Relaxed structures from a DFT study of HCl adsorbed on Ru/Si-terminated CsCl-type RuSi(110)

They can include metastable forms and reference structures, such as a clean host or a free molecule. Learned potentials proposed many of the starting structures, and made any amorphous part.

A slab (ClHRu32Si32), relaxed in rev-vdW-DF2 with the first 32 atoms held:
66
Lattice="10.1525 0 0 -3.3842 9.5719 0 0 0 22.5" pbc="T T F"
Ru 0.846 1.196 6
Si 3.384 1.196 6
Ru 5.922 1.196 6
Si 8.46 1.196 6
Si 0 3.59 6
Ru 2.538 3.59 6
Si 5.076 3.59 6
Ru 7.614 3.59 6
Ru -0.846 5.982 6
Si 1.692 5.982 6
Ru 4.23 5.982 6
Si 6.768 5.982 6
Si -1.692 8.375 6
Ru 0.846 8.375 6
Si 3.384 8.375 6
Ru 5.922 8.375 6
Si 0 0 8.072
Ru 2.538 0 8.072
Si 5.076 0 8.072
Ru 7.614 0 8.072
Ru -0.846 2.393 8.072
Si 1.692 2.393 8.072
Ru 4.23 2.393 8.072
Si 6.768 2.393 8.072
Si -1.692 4.786 8.072
Ru 0.846 4.786 8.072
Si 3.384 4.786 8.072
Ru 5.922 4.786 8.072
Ru -2.538 7.179 8.072
Si 0 7.179 8.072
Ru 2.538 7.179 8.072
Si 5.076 7.179 8.072
Ru 0.843 1.197 10.085
Ru 5.928 1.195 10.092
Ru 2.535 3.595 10.092
Ru 7.584 3.61 10.113
Ru -0.847 5.977 10.091
Ru 4.26 5.961 10.113
Ru 0.848 8.373 10.085
Ru 5.918 8.373 10.091
Si 3.382 1.193 10.171
Si 8.464 1.196 10.182
Si 0.002 3.589 10.183
Si 5.075 3.588 10.201
Si 1.69 5.985 10.182
Si 6.772 5.988 10.201
Si -1.689 8.379 10.175
Si 3.383 8.377 10.183
Ru 2.542 0.005 12.117
Ru 4.219 2.377 12.123
Ru 9.302 2.399 12.12
Ru 0.843 4.79 12.131
Ru -2.523 7.201 12.124
Ru 2.545 7.177 12.12
Ru 4.235 9.571 12.131
Si 6.764 2.361 12.23
Si -1.671 4.801 12.236
Si 3.356 4.772 12.23
Ru 5.924 4.788 12.208
Si 5.083 7.203 12.236
Si 0.009 0.019 12.285
Si 1.684 2.388 12.289
Si 0.015 7.193 12.285
Si 1.69 9.563 12.289
H 5.098 3.622 14.877
Cl 5.854 4.688 14.894

A slab (ClHRu32Si32), relaxed in rev-vdW-DF2 with the first 32 atoms held:
66
Lattice="10.1525 0 0 -3.3842 9.5719 0 0 0 22.5" pbc="T T F"
Ru 0.846 1.196 6
Si 3.384 1.196 6
Ru 5.922 1.196 6
Si 8.46 1.196 6
Si 0 3.59 6
Ru 2.538 3.59 6
Si 5.076 3.59 6
Ru 7.614 3.59 6
Ru -0.846 5.982 6
Si 1.692 5.982 6
Ru 4.23 5.982 6
Si 6.768 5.982 6
Si -1.692 8.375 6
Ru 0.846 8.375 6
Si 3.384 8.375 6
Ru 5.922 8.375 6
Si 0 0 8.072
Ru 2.538 0 8.072
Si 5.076 0 8.072
Ru 7.614 0 8.072
Ru -0.846 2.393 8.072
Si 1.692 2.393 8.072
Ru 4.23 2.393 8.072
Si 6.768 2.393 8.072
Si -1.692 4.786 8.072
Ru 0.846 4.786 8.072
Si 3.384 4.786 8.072
Ru 5.922 4.786 8.072
Ru -2.538 7.179 8.072
Si 0 7.179 8.072
Ru 2.538 7.179 8.072
Si 5.076 7.179 8.072
Ru 0.844 1.203 10.091
Ru 5.894 1.217 10.115
Ru 2.567 3.57 10.114
Ru 7.614 3.585 10.092
Ru -0.842 5.98 10.085
Ru 4.224 5.982 10.091
Ru 0.85 8.378 10.092
Ru 5.921 8.377 10.084
Si 3.383 1.193 10.201
Si 8.462 1.196 10.184
Si -0.004 3.592 10.184
Si 5.079 3.593 10.201
Si 1.689 5.986 10.184
Si 6.771 5.985 10.173
Si -1.694 8.373 10.173
Si 3.386 8.374 10.184
Ru 7.615 -0.001 12.121
Ru 9.302 2.395 12.133
Ru 0.854 4.78 12.124
Ru 5.934 4.81 12.122
Ru -2.535 7.177 12.117
Ru 2.535 7.183 12.133
Ru -0.864 9.553 12.122
Si 1.667 2.381 12.222
Ru 4.238 2.388 12.209
Si 6.789 2.402 12.237
Si 3.387 4.814 12.223
Si 1.69 9.55 12.237
Si -1.679 4.795 12.287
Si -0.004 7.164 12.286
Si 5.085 7.195 12.285
Si 6.756 9.558 12.285
Cl 4.185 2.425 14.889
H 3.124 3.153 15.093

A slab (ClHRu32Si32), relaxed in rev-vdW-DF2 with the first 32 atoms held:
66
Lattice="10.1525 0 0 -3.3842 9.5719 0 0 0 22.5" pbc="T T F"
Ru 0.846 1.196 6
Si 3.384 1.196 6
Ru 5.922 1.196 6
Si 8.46 1.196 6
Si 0 3.59 6
Ru 2.538 3.59 6
Si 5.076 3.59 6
Ru 7.614 3.59 6
Ru -0.846 5.982 6
Si 1.692 5.982 6
Ru 4.23 5.982 6
Si 6.768 5.982 6
Si -1.692 8.375 6
Ru 0.846 8.375 6
Si 3.384 8.375 6
Ru 5.922 8.375 6
Si 0 0 8.072
Ru 2.538 0 8.072
Si 5.076 0 8.072
Ru 7.614 0 8.072
Ru -0.846 2.393 8.072
Si 1.692 2.393 8.072
Ru 4.23 2.393 8.072
Si 6.768 2.393 8.072
Si -1.692 4.786 8.072
Ru 0.846 4.786 8.072
Si 3.384 4.786 8.072
Ru 5.922 4.786 8.072
Ru -2.538 7.179 8.072
Si 0 7.179 8.072
Ru 2.538 7.179 8.072
Si 5.076 7.179 8.072
Ru 0.816 1.218 10.113
Ru 5.92 1.202 10.092
Ru 2.538 3.584 10.091
Ru 7.644 3.568 10.113
Ru -0.851 5.981 10.091
Ru 4.233 5.98 10.085
Ru 0.843 8.377 10.085
Ru 5.928 8.375 10.092
Si 3.386 1.196 10.183
Si 8.459 1.194 10.2
Si 0.004 3.595 10.2
Si 5.074 3.592 10.182
Si 1.694 5.986 10.174
Si 6.767 5.984 10.183
Si -1.689 8.374 10.183
Si 3.382 8.372 10.171
Ru 2.533 0.006 12.12
Ru 4.229 2.396 12.131
Ru 0.861 4.807 12.124
Ru 5.929 4.784 12.12
Ru -2.534 7.177 12.132
Ru 2.54 7.183 12.116
Ru 4.218 9.555 12.123
Ru -0.846 2.395 12.209
Si 1.714 2.408 12.235
Si 6.741 2.379 12.23
Si -1.686 4.811 12.236
Si 6.764 9.541 12.229
Si 3.399 4.799 12.285
Si 0.008 7.197 12.285
Si 5.073 7.168 12.289
Si 1.683 9.566 12.288
H 8.505 1.245 14.908
Cl 9.257 2.313 14.888

A slab (ClHRu32Si32), relaxed in rev-vdW-DF2 with the first 32 atoms held:
66
Lattice="10.1525 0 0 -3.3842 9.5719 0 0 0 22.5" pbc="T T F"
Ru 0.846 1.196 6
Si 3.384 1.196 6
Ru 5.922 1.196 6
Si 8.46 1.196 6
Si 0 3.59 6
Ru 2.538 3.59 6
Si 5.076 3.59 6
Ru 7.614 3.59 6
Ru -0.846 5.982 6
Si 1.692 5.982 6
Ru 4.23 5.982 6
Si 6.768 5.982 6
Si -1.692 8.375 6
Ru 0.846 8.375 6
Si 3.384 8.375 6
Ru 5.922 8.375 6
Si 0 0 8.072
Ru 2.538 0 8.072
Si 5.076 0 8.072
Ru 7.614 0 8.072
Ru -0.846 2.393 8.072
Si 1.692 2.393 8.072
Ru 4.23 2.393 8.072
Si 6.768 2.393 8.072
Si -1.692 4.786 8.072
Ru 0.846 4.786 8.072
Si 3.384 4.786 8.072
Ru 5.922 4.786 8.072
Ru -2.538 7.179 8.072
Si 0 7.179 8.072
Ru 2.538 7.179 8.072
Si 5.076 7.179 8.072
Ru 0.818 1.217 10.114
Ru 5.921 1.202 10.091
Ru 2.538 3.585 10.091
Ru 7.643 3.569 10.114
Ru -0.852 5.982 10.091
Ru 4.234 5.98 10.085
Ru 0.844 8.377 10.084
Ru 5.927 8.377 10.091
Si 3.386 1.195 10.184
Si 8.459 1.193 10.201
Si 0.003 3.592 10.201
Si 5.072 3.591 10.184
Si 1.694 5.985 10.173
Si 6.765 5.986 10.184
Si -1.69 8.374 10.184
Si 3.383 8.373 10.173
Ru 2.538 0 12.12
Ru 4.226 2.394 12.132
Ru 0.858 4.809 12.121
Ru 5.93 4.78 12.123
Ru 2.541 7.177 12.117
Ru 7.612 7.182 12.132
Ru 4.212 9.553 12.121
Ru -0.838 2.388 12.207
Si 1.714 2.403 12.236
Si 6.743 2.38 12.222
Si -1.689 4.814 12.222
Si 6.766 9.549 12.236
Si 3.397 4.795 12.287
Si 0.009 7.195 12.285
Si 5.072 7.164 12.287
Si 1.68 9.558 12.285
Cl 9.266 2.425 14.879
H 8.213 3.165 15.083
